Relaxed crystal structures

CeNbN3 (P21/m), relaxed in r2SCAN:
{"group": "P2_1/m", "cell": {"a": 5.557, "b": 3.806, "c": 7.649, "beta": 105.46}, "sites": [["Ce", "2e", 0.2155, 0.25, 0.3733], ["Nb", "2e", 0.4148, 0.25, 0.829], ["N", "2e", 0.0876, 0.25, 0.6753], ["N", "2e", 0.4363, 0.25, 0.1131], ["N", "2e", 0.5675, 0.25, 0.625]]}

TiNbN3 (Cmcm), relaxed in r2SCAN:
{"group": "Cmcm", "cell": {"a": 2.915, "b": 9.578, "c": 7.114}, "sites": [["Ti", "4a", 0, 0, 0], ["Nb", "4c", 0, 0.255, 0.25], ["N", "4c", 0, 0.904, 0.25], ["N", "8f", 0, 0.6412, 0.427]]}
